Relaxed surfaces of BeZnSe2 (Pna21)

Miller indices refer to the conventional cell with roughly a = 6.6 Å, b = 7.7 Å, c = 6.3 Å. A slab's termination, or an adsorbate's site, needn't be the most stable one. Unless it was free, the lattice is the bulk crystal's, which may come from another functional.

A (010) slab (8 Be, 16 Se and 8 Zn atoms), relaxed in r2SCAN:
32
Lattice="6.2827 0 0 0 6.5847 0 0 0 27.5456" pbc="T T F"
Se 5.629 5.996 6.85
Se 2.219 3.665 7.077
Zn 3.383 5.678 7.517
Be 0.188 4.163 7.552
Zn 6.259 0.543 8.906
Be 3.076 2.808 8.931
Se 5.359 2.832 8.869
Se 2.426 0.647 9.109
Se 2.419 3.933 10.786
Zn 6.252 3.858 10.929
Be 3.107 6.079 10.919
Se 5.363 6.139 10.994
Se 2.215 0.449 12.718
Be 6.249 0.504 12.811
Zn 3.114 2.719 12.797
Se 5.559 2.641 12.933
Se 5.559 5.934 14.612
Be 6.249 3.797 14.735
Zn 3.114 6.012 14.749
Se 2.215 3.742 14.827
Zn 6.252 0.566 16.617
Be 3.107 2.786 16.627
Se 5.363 2.847 16.552
Se 2.419 0.641 16.76
Se 2.426 3.939 18.437
Zn 6.259 3.835 18.639
Be 3.076 6.101 18.614
Se 5.359 6.125 18.676
Be 0.188 0.87 19.994
Zn 3.383 2.386 20.029
Se 2.219 0.373 20.469
Se 5.629 2.704 20.696

A (010) slab (8 Be, 16 Se and 8 Zn atoms), relaxed in r2SCAN:
32
Lattice="6.2827 0 0 0 6.5847 0 0 0 27.5459" pbc="T T F"
Se 2.216 0.376 6.848
Se 5.636 2.711 7.072
Be 0.241 0.81 7.545
Zn 3.349 2.333 7.523
Be 6.247 3.773 8.925
Se 5.559 5.942 8.865
Zn 3.087 6.034 8.916
Se 2.223 3.751 9.114
Se 5.358 2.849 10.781
Zn 6.25 0.574 10.911
Be 3.103 2.786 10.931
Se 2.421 0.637 10.998
Se 2.419 3.936 12.721
Zn 6.256 3.864 12.811
Be 3.104 6.074 12.804
Se 5.352 6.132 12.931
Se 2.211 0.452 14.614
Be 6.245 0.511 14.742
Zn 3.115 2.721 14.735
Se 5.56 2.648 14.825
Se 5.562 5.948 16.548
Be 6.245 3.798 16.615
Zn 3.109 6.011 16.635
Se 2.216 3.736 16.765
Se 5.365 2.833 18.431
Zn 6.228 0.55 18.629
Be 3.105 2.811 18.621
Se 2.418 0.642 18.681
Zn 0.208 4.252 20.023
Be 3.382 5.774 20.001
Se 2.494 3.874 20.474
Se 5.357 6.209 20.698

A (320) slab (24 Be, 48 Se and 24 Zn atoms), relaxed in r2SCAN:
96
Lattice="6.2827 0 0 0 26.461 0 0 0 23.7397" pbc="T T F"
Se 2.205 5.912 6.94
Se 5.604 23.69 6.89
Se 2.196 25.979 6.857
Se 5.34 3.926 7.007
Se 5.615 16.881 6.973
Se 2.472 19.557 7.043
Se 5.354 10.326 7.097
Se 2.486 12.701 7.121
Be 0.158 5.684 7.55
Zn 3.384 17.421 7.533
Zn 3.351 24.023 7.532
Be 0.22 25.521 7.54
Be 3.296 4.205 7.607
Be 3.33 10.798 7.616
Zn 0.198 12.343 7.586
Zn 0.249 18.971 7.582
Se 2.212 9.379 8.823
Zn 3.078 0.484 8.897
Zn 6.224 2.766 8.942
Zn 3.091 7.083 8.874
Se 5.555 7.174 8.872
Be 6.22 9.34 8.881
Be 6.238 15.992 8.908
Se 5.55 0.387 9.003
Be 3.102 13.767 8.97
Se 5.362 13.923 9.021
Se 2.222 15.841 8.951
Be 3.085 20.388 9.005
Zn 6.236 22.65 8.991
Se 2.406 2.855 9.068
Se 5.354 20.363 9.166
Se 2.407 22.538 9.196
Se 5.553 10.3 10.833
Se 5.553 17.12 10.772
Se 2.208 19.318 10.786
Zn 3.102 10.429 10.877
Zn 6.245 12.665 10.943
Se 2.415 12.795 10.906
Zn 3.099 17.031 10.918
Be 6.233 19.267 10.922
Se 2.205 25.748 10.886
Be 6.233 25.877 10.934
Be 3.097 3.847 10.978
Se 5.35 3.767 11.023
Se 2.416 5.99 11.008
Zn 6.248 6.042 10.959
Be 3.089 23.694 11.01
Se 5.345 23.824 10.973
Se 5.557 0.564 12.731
Se 2.209 2.787 12.717
Be 6.231 9.321 12.729
Zn 3.107 0.512 12.781
Be 6.238 2.707 12.761
Be 3.092 7.138 12.806
Se 2.204 9.191 12.767
Be 3.091 13.748 12.818
Zn 6.24 15.984 12.822
Se 5.556 20.221 12.834
Zn 3.103 20.35 12.797
Se 5.347 7.267 12.853
Zn 6.243 22.587 12.863
Se 2.411 22.715 12.907
Se 5.349 13.697 12.954
Se 2.412 15.896 12.968
Se 5.548 10.477 14.544
Se 2.213 12.653 14.573
Se 5.547 3.7 14.672
Se 2.408 6.167 14.737
Zn 3.094 10.366 14.749
Be 6.226 12.627 14.735
Se 2.221 19.092 14.718
Zn 3.083 3.788 14.798
Zn 6.219 6.071 14.842
Be 3.096 17.024 14.832
Se 5.364 17.174 14.789
Be 6.243 19.248 14.77
Se 5.354 23.637 14.916
Be 3.078 23.675 14.859
Se 2.413 25.841 14.867
Zn 6.232 25.933 14.866
Be 0.154 2.349 16.133
Be 0.188 22.217 16.123
Be 3.299 0.87 16.19
Be 3.362 7.494 16.2
Zn 0.209 8.992 16.208
Zn 3.391 14.045 16.157
Zn 0.243 15.594 16.207
Zn 3.339 20.672 16.154
Se 5.627 20.314 16.619
Se 2.213 22.689 16.643
Se 2.199 2.628 16.732
Se 5.614 13.459 16.697
Se 5.346 0.642 16.8
Se 2.462 9.326 16.849
Se 2.473 16.134 16.767
Se 5.338 7.036 16.882

A (100) slab (8 Be, 16 Se and 8 Zn atoms), relaxed in r2SCAN:
32
Lattice="6.2827 0 0 0 7.6504 0 0 0 25.1038" pbc="T T F"
Se 5.677 6.583 6.832
Se 5.4 2.982 7.016
Zn 3.467 6.678 7.537
Be 3.401 2.901 7.645
Se 2.219 4.678 8.028
Be 6.176 4.793 8.048
Zn 6.171 0.949 8.086
Se 2.4 1.068 8.267
Se 5.557 4.886 10.245
Se 5.353 0.846 10.435
Be 3.108 0.955 10.428
Zn 3.111 4.769 10.359
Be 6.228 6.689 11.397
Se 2.201 6.797 11.364
Zn 6.235 2.874 11.461
Se 2.403 2.757 11.559
Se 5.545 6.582 13.545
Zn 3.094 6.699 13.643
Be 3.086 2.864 13.707
Se 5.343 2.972 13.74
Zn 6.252 0.944 14.745
Se 2.212 4.671 14.669
Be 6.249 4.78 14.676
Se 2.416 1.061 14.859
Se 5.541 4.894 16.837
Zn 3.029 4.774 17.018
Se 5.361 0.852 17.076
Be 3.035 0.968 17.056
Be 0.26 6.726 17.459
Zn 0.326 2.853 17.567
Se 2.258 6.807 18.087
Se 2.536 2.758 18.272

A (110) slab (12 Be, 24 Se and 12 Zn atoms), relaxed in r2SCAN with the first 20 atoms held:
48
Lattice="6.2827 0 0 0 10.0939 0 0 0 28.2583" pbc="T T F"
Be 3.141 8.986 11.186
Se 5.391 8.94 11.307
Se 2.249 4.479 11.988
Be 6.282 4.605 11.961
Be 3.141 2.483 12.44
Se 5.391 2.609 12.413
Se 2.249 8.242 13.093
Be 6.282 8.196 13.214
Se 5.595 6.079 13.513
Zn 3.151 6.036 13.641
Zn 0.01 1.738 14.512
Se 2.454 1.872 14.488
Se 5.595 9.512 14.903
Zn 3.151 9.645 14.879
Zn 0.01 5.348 15.75
Se 2.454 5.304 15.878
Be 3.141 3.187 16.177
Se 5.391 3.142 16.298
Se 2.249 8.775 16.979
Be 6.282 8.901 16.951
Se 2.266 0.197 6.891
Se 5.396 8.358 7.331
Be 0.23 0.08 7.528
Se 2.269 3.998 7.95
Be 3.347 8.734 7.859
Se 5.574 1.794 8.52
Zn 3.054 1.795 8.553
Be 0.32 3.706 8.69
Zn 6.279 7.567 9.443
Se 2.462 7.641 9.521
Zn 3.126 5.252 9.813
Se 5.601 5.219 9.9
Zn 0.018 1.041 10.794
Se 2.463 1.017 10.863
Be 3.145 6.79 17.41
Se 5.399 6.892 17.424
Se 2.256 2.434 18.101
Be 6.27 2.469 18.262
Se 5.602 0.299 18.496
Zn 3.148 0.209 18.699
Zn 3.475 4.022 19.42
Se 2.43 6.184 19.487
Zn 6.202 5.964 19.606
Se 5.685 3.632 20.044
Zn 0.26 9.205 20.386
Be 3.434 7.748 20.664
Se 2.515 9.66 20.952
Se 5.401 7.403 21.404

A (210) slab (16 Be, 32 Se and 16 Zn atoms), relaxed in r2SCAN with the first 24 atoms held:
64
Lattice="6.2827 0 0 0 16.6575 0 0 0 25.4629" pbc="T T F"
Se 5.595 12.302 10.673
Zn 3.151 12.436 10.69
Zn 0.01 14.633 10.996
Se 2.454 14.767 11.013
Se 5.595 2.416 11.343
Zn 3.151 2.336 11.452
Se 2.249 4.605 11.591
Be 6.282 4.525 11.692
Be 3.141 8.937 12.266
Se 5.391 9.065 12.277
Se 2.249 10.977 12.433
Be 6.282 11.105 12.445
Be 3.141 15.516 13.018
Se 5.391 15.437 13.12
Zn 0.01 1.048 13.258
Se 2.454 0.968 13.367
Se 5.595 5.275 13.697
Zn 3.151 5.409 13.714
Zn 0.01 7.606 14.02
Se 2.454 7.74 14.037
Se 5.595 12.046 14.367
Zn 3.151 11.966 14.477
Se 2.249 14.235 14.615
Be 6.282 14.156 14.716
Se 5.4 12.733 6.952
Se 2.527 15.089 7.231
Se 5.658 2.603 7.535
Be 3.386 13.152 7.511
Zn 0.238 14.682 7.651
Se 2.516 5.253 7.893
Zn 3.426 3.076 8.144
Se 5.687 9.372 8.184
Zn 0.29 4.619 8.363
Se 2.24 11.601 8.526
Be 6.201 11.484 8.614
Zn 3.464 9.561 8.856
Be 3.14 15.944 9.188
Se 5.401 16.101 9.243
Se 2.263 1.351 9.382
Be 6.278 1.509 9.363
Be 3.136 5.857 9.935
Se 5.403 5.832 10.088
Zn 6.277 8.15 10.168
Se 2.451 7.981 10.349
Se 5.397 2.041 15.318
Be 3.134 1.84 15.352
Se 2.261 3.927 15.467
Be 0.002 4.102 15.521
Be 3.118 8.46 16.096
Se 5.392 8.426 16.162
Se 2.451 10.606 16.388
Zn 6.268 10.717 16.36
Zn 0.329 0.424 16.596
Se 5.565 14.915 16.722
Zn 3.059 15.094 16.803
Zn 3.377 5.334 17.067
Se 2.552 0.769 17.194
Be 0.226 6.883 17.205
Se 5.668 4.939 17.486
Se 2.253 7.289 17.765
Be 3.35 11.949 17.856
Be 0.224 13.408 17.988
Se 5.397 11.643 18.428
Se 2.262 13.634 18.59

A (120) slab (16 Be, 32 Se and 16 Zn atoms), relaxed in r2SCAN:
64
Lattice="6.2827 0 0 0 15.2302 0 0 0 25.2535" pbc="T T F"
Se 2.254 15.197 6.832
Se 2.53 3.967 6.916
Se 2.258 11.253 7.021
Se 2.538 7.632 7.107
Zn 0.331 3.788 7.633
Be 0.259 11.416 7.641
Be 0.314 15.158 7.621
Zn 0.288 7.661 7.656
Zn 3.027 1.89 8.084
Se 5.354 9.667 8.147
Zn 3.012 13.28 8.103
Se 5.544 13.301 8.08
Be 3.049 5.739 8.16
Be 3.031 9.526 8.17
Se 5.541 1.73 8.271
Se 5.357 5.711 8.351
Se 2.213 5.658 10.265
Se 2.215 1.738 10.442
Be 6.25 1.845 10.435
Be 6.248 5.646 10.429
Se 2.412 9.633 10.358
Zn 6.251 9.515 10.47
Se 2.416 13.329 10.534
Zn 6.254 13.334 10.48
Se 5.552 3.749 11.396
Se 5.341 0.113 11.499
Zn 3.099 3.749 11.497
Zn 3.095 7.574 11.48
Be 3.08 11.432 11.519
Be 3.086 15.228 11.529
Se 5.544 7.447 11.576
Se 5.334 11.421 11.678
Se 2.193 11.354 13.576
Se 2.403 0.098 13.677
Be 6.227 7.547 13.724
Be 6.222 11.343 13.734
Zn 6.241 3.795 13.756
Se 2.2 7.431 13.754
Zn 6.236 15.201 13.774
Se 2.411 3.796 13.857
Se 5.557 9.445 14.72
Be 3.107 1.898 14.825
Be 3.108 5.7 14.818
Se 5.356 5.806 14.812
Zn 3.113 9.441 14.773
Zn 3.11 13.259 14.784
Se 5.553 13.141 14.896
Se 5.354 1.887 14.989
Se 2.216 1.833 16.903
Se 2.399 5.814 16.982
Be 6.19 1.806 17.093
Se 2.213 13.108 17.107
Be 6.172 13.249 17.083
Zn 6.168 5.654 17.17
Se 2.403 9.474 17.174
Zn 6.153 9.494 17.15
Zn 3.473 3.756 17.62
Be 3.455 7.617 17.633
Be 3.401 11.359 17.612
Zn 3.43 15.114 17.597
Se 5.679 15.142 18.147
Se 5.4 11.522 18.232
Se 5.672 3.578 18.338
Se 5.396 7.577 18.422

A (210) slab (32 Be, 64 Se and 32 Zn atoms), relaxed in r2SCAN:
128
Lattice="6.2827 0 0 0 33.3149 0 0 0 26.2156" pbc="T T F"
Se 5.357 30.091 6.875
Se 2.211 32.076 7.034
Be 3.321 30.314 7.486
Be 0.165 31.772 7.615
Se 5.358 3.117 7.68
Se 5.354 19.762 7.696
Se 2.491 5.473 7.964
Se 2.478 22.115 7.977
Be 3.334 3.528 8.249
Se 5.623 9.641 8.283
Be 3.339 20.176 8.258
Se 5.645 26.298 8.258
Zn 0.203 5.067 8.388
Zn 0.187 21.713 8.4
Se 2.479 12.289 8.649
Zn 6.163 28.626 8.65
Se 2.38 28.817 8.766
Zn 3.392 10.113 8.898
Se 5.637 16.394 8.928
Zn 3.428 26.651 8.877
Zn 0.254 11.652 9.123
Zn 3.092 33.016 9.089
Se 5.555 33.109 9.089
Be 6.223 1.941 9.344
Se 2.215 1.987 9.295
Se 2.193 18.626 9.272
Be 6.156 18.506 9.35
Zn 3.419 16.588 9.619
Be 3.107 6.324 9.922
Be 3.098 22.97 9.928
Se 5.367 6.474 9.991
Se 5.355 23.143 9.986
Se 2.228 8.386 10.134
Be 6.244 8.542 10.107
Be 6.233 25.227 10.096
Se 2.212 25.029 10.15
Be 3.098 12.89 10.69
Se 5.341 29.483 10.84
Be 3.089 29.583 10.789
Se 5.364 12.862 10.851
Zn 6.239 15.176 10.91
Zn 6.241 31.746 11.026
Se 2.409 15.007 11.119
Se 2.407 31.694 11.089
Se 5.556 2.674 11.392
Se 5.543 19.321 11.406
Zn 3.091 19.47 11.447
Zn 3.104 2.794 11.453
Se 2.42 5.142 11.739
Zn 6.229 21.663 11.746
Se 2.401 21.8 11.748
Zn 6.251 5.012 11.761
Se 5.56 9.452 12.085
Se 5.546 26.107 12.078
Zn 3.106 9.346 12.221
Zn 3.098 26.004 12.232
Se 2.214 11.632 12.34
Be 6.22 28.217 12.449
Se 2.192 28.283 12.358
Be 6.238 11.571 12.468
Be 3.098 15.947 13.05
Se 5.346 16.087 13.022
Be 3.078 32.62 13.023
Se 5.334 32.76 13.045
Se 2.205 1.352 13.194
Be 6.239 1.492 13.166
Se 2.192 17.994 13.171
Be 6.219 18.133 13.193
Be 3.096 5.868 13.748
Be 3.078 22.537 13.767
Se 5.355 5.806 13.875
Se 5.333 22.471 13.858
Zn 6.247 8.093 13.994
Zn 6.239 24.749 13.984
Se 2.419 7.987 14.131
Se 2.405 24.647 14.137
Se 5.561 12.297 14.477
Zn 3.109 12.427 14.454
Se 5.542 28.953 14.467
Zn 3.088 29.091 14.47
Zn 6.246 14.645 14.762
Se 2.414 14.765 14.823
Zn 6.232 31.284 14.769
Se 2.401 31.433 14.81
Se 5.55 2.432 15.097
Se 5.549 19.06 15.127
Zn 3.099 19.008 15.19
Zn 3.097 2.263 15.305
Se 2.223 4.577 15.364
Be 6.23 21.171 15.427
Se 2.2 21.271 15.376
Be 6.239 4.549 15.525
Be 3.103 8.897 16.108
Se 5.37 9.053 16.082
Be 3.091 25.527 16.119
Se 5.354 25.724 16.065
Se 2.226 10.965 16.224
Se 2.214 27.611 16.23
Be 6.248 11.115 16.294
Be 6.24 27.784 16.287
Zn 0.278 0.851 16.596
Be 3.082 15.497 16.871
Se 5.356 15.452 16.921
Se 5.334 32.128 16.943
Be 3.015 32.248 16.865
Zn 3.395 5.787 17.092
Se 2.414 17.645 17.127
Zn 6.234 17.738 17.126
Se 2.496 1.045 17.288
Zn 0.25 7.326 17.317
Zn 0.286 24.103 17.338
Se 5.522 21.937 17.449
Se 5.62 5.15 17.567
Zn 3.022 22.128 17.566
Zn 3.344 12.372 17.828
Zn 3.329 29.04 17.816
Se 2.481 7.798 17.932
Be 0.193 13.911 17.967
Se 2.504 24.456 17.957
Be 0.197 30.578 17.958
Se 5.62 28.639 18.239
Se 5.632 11.966 18.251
Se 2.217 14.322 18.536
Se 2.213 30.992 18.52
Be 3.307 18.982 18.6
Be 0.18 20.44 18.729
Se 5.353 18.678 19.182
Se 2.216 20.663 19.341

A (110) slab (24 Be, 48 Se and 24 Zn atoms), relaxed in r2SCAN:
96
Lattice="6.2827 0 0 0 20.1877 0 0 0 29.3262" pbc="T T F"
Se 2.497 17.863 6.855
Se 5.621 15.211 7.298
Zn 0.29 17.362 7.486
Zn 3.393 15.861 7.746
Se 2.532 1.064 8.214
Se 2.496 11.147 8.238
Be 3.05 19.135 8.61
Zn 0.283 0.899 8.747
Se 5.363 8.817 8.679
Zn 0.209 10.888 8.765
Se 5.357 19.025 8.766
Be 3.336 9.375 9.095
Se 2.242 4.493 9.306
Se 2.229 14.571 9.433
Be 6.245 14.708 9.366
Be 3.026 2.49 9.841
Se 5.347 2.628 9.866
Be 3.108 12.543 9.854
Se 5.368 12.704 9.877
Be 0.237 4.448 9.952
Se 2.223 8.21 10.549
Be 6.234 8.205 10.62
Se 2.213 18.339 10.566
Be 6.242 18.274 10.705
Zn 3.094 5.941 11.022
Se 5.564 6.076 11.009
Se 5.557 16.157 10.984
Zn 3.101 16.124 11.127
Se 2.414 1.877 11.945
Se 2.42 11.963 11.943
Zn 6.252 1.737 12.016
Zn 6.25 11.843 12.005
Zn 3.093 19.748 12.349
Se 5.56 9.507 12.364
Zn 3.11 9.635 12.353
Se 5.545 19.606 12.377
Zn 6.246 15.439 13.223
Se 2.423 5.309 13.33
Zn 6.262 5.358 13.26
Se 2.409 15.391 13.354
Be 3.088 3.192 13.636
Be 3.097 13.272 13.639
Se 5.342 3.15 13.778
Se 5.344 13.236 13.782
Se 2.205 8.764 14.441
Be 6.239 8.911 14.424
Be 6.239 18.995 14.427
Se 2.204 18.867 14.453
Be 3.098 6.768 14.903
Se 5.347 6.915 14.885
Be 3.098 16.871 14.899
Se 5.345 16.999 14.873
Se 2.203 2.443 15.545
Se 2.201 12.529 15.549
Be 6.238 2.407 15.687
Be 6.229 12.487 15.691
Se 5.55 0.288 15.972
Se 5.564 10.37 15.996
Zn 3.105 0.239 16.104
Zn 3.121 10.321 16.066
Se 2.404 16.261 16.949
Zn 6.251 6.044 16.974
Se 2.419 6.172 16.963
Zn 6.234 16.119 16.977
Zn 3.109 3.836 17.321
Zn 3.111 13.942 17.31
Se 5.561 3.716 17.383
Se 5.555 13.802 17.381
Zn 6.242 19.742 18.2
Se 2.422 9.603 18.318
Zn 6.236 9.738 18.304
Se 2.416 19.709 18.342
Be 3.101 17.593 18.621
Be 3.092 7.474 18.706
Se 5.365 7.469 18.778
Se 5.354 17.528 18.76
Se 2.227 2.975 19.449
Be 3.379 11.231 19.374
Be 6.249 3.136 19.473
Se 2.205 13.051 19.46
Be 6.168 13.189 19.485
Se 5.371 1.108 19.893
Be 3.104 0.971 19.96
Se 5.384 11.186 20.02
Be 0.194 6.303 20.231
Zn 3.35 4.791 20.561
Se 2.221 6.862 20.647
Zn 3.425 14.78 20.58
Se 2.215 16.841 20.56
Be 6.191 16.732 20.717
Se 5.637 4.532 21.088
Se 5.673 14.615 21.112
Zn 0.252 20.005 21.58
Zn 3.431 18.505 21.84
Se 2.48 0.468 22.028
Se 5.638 18.003 22.471
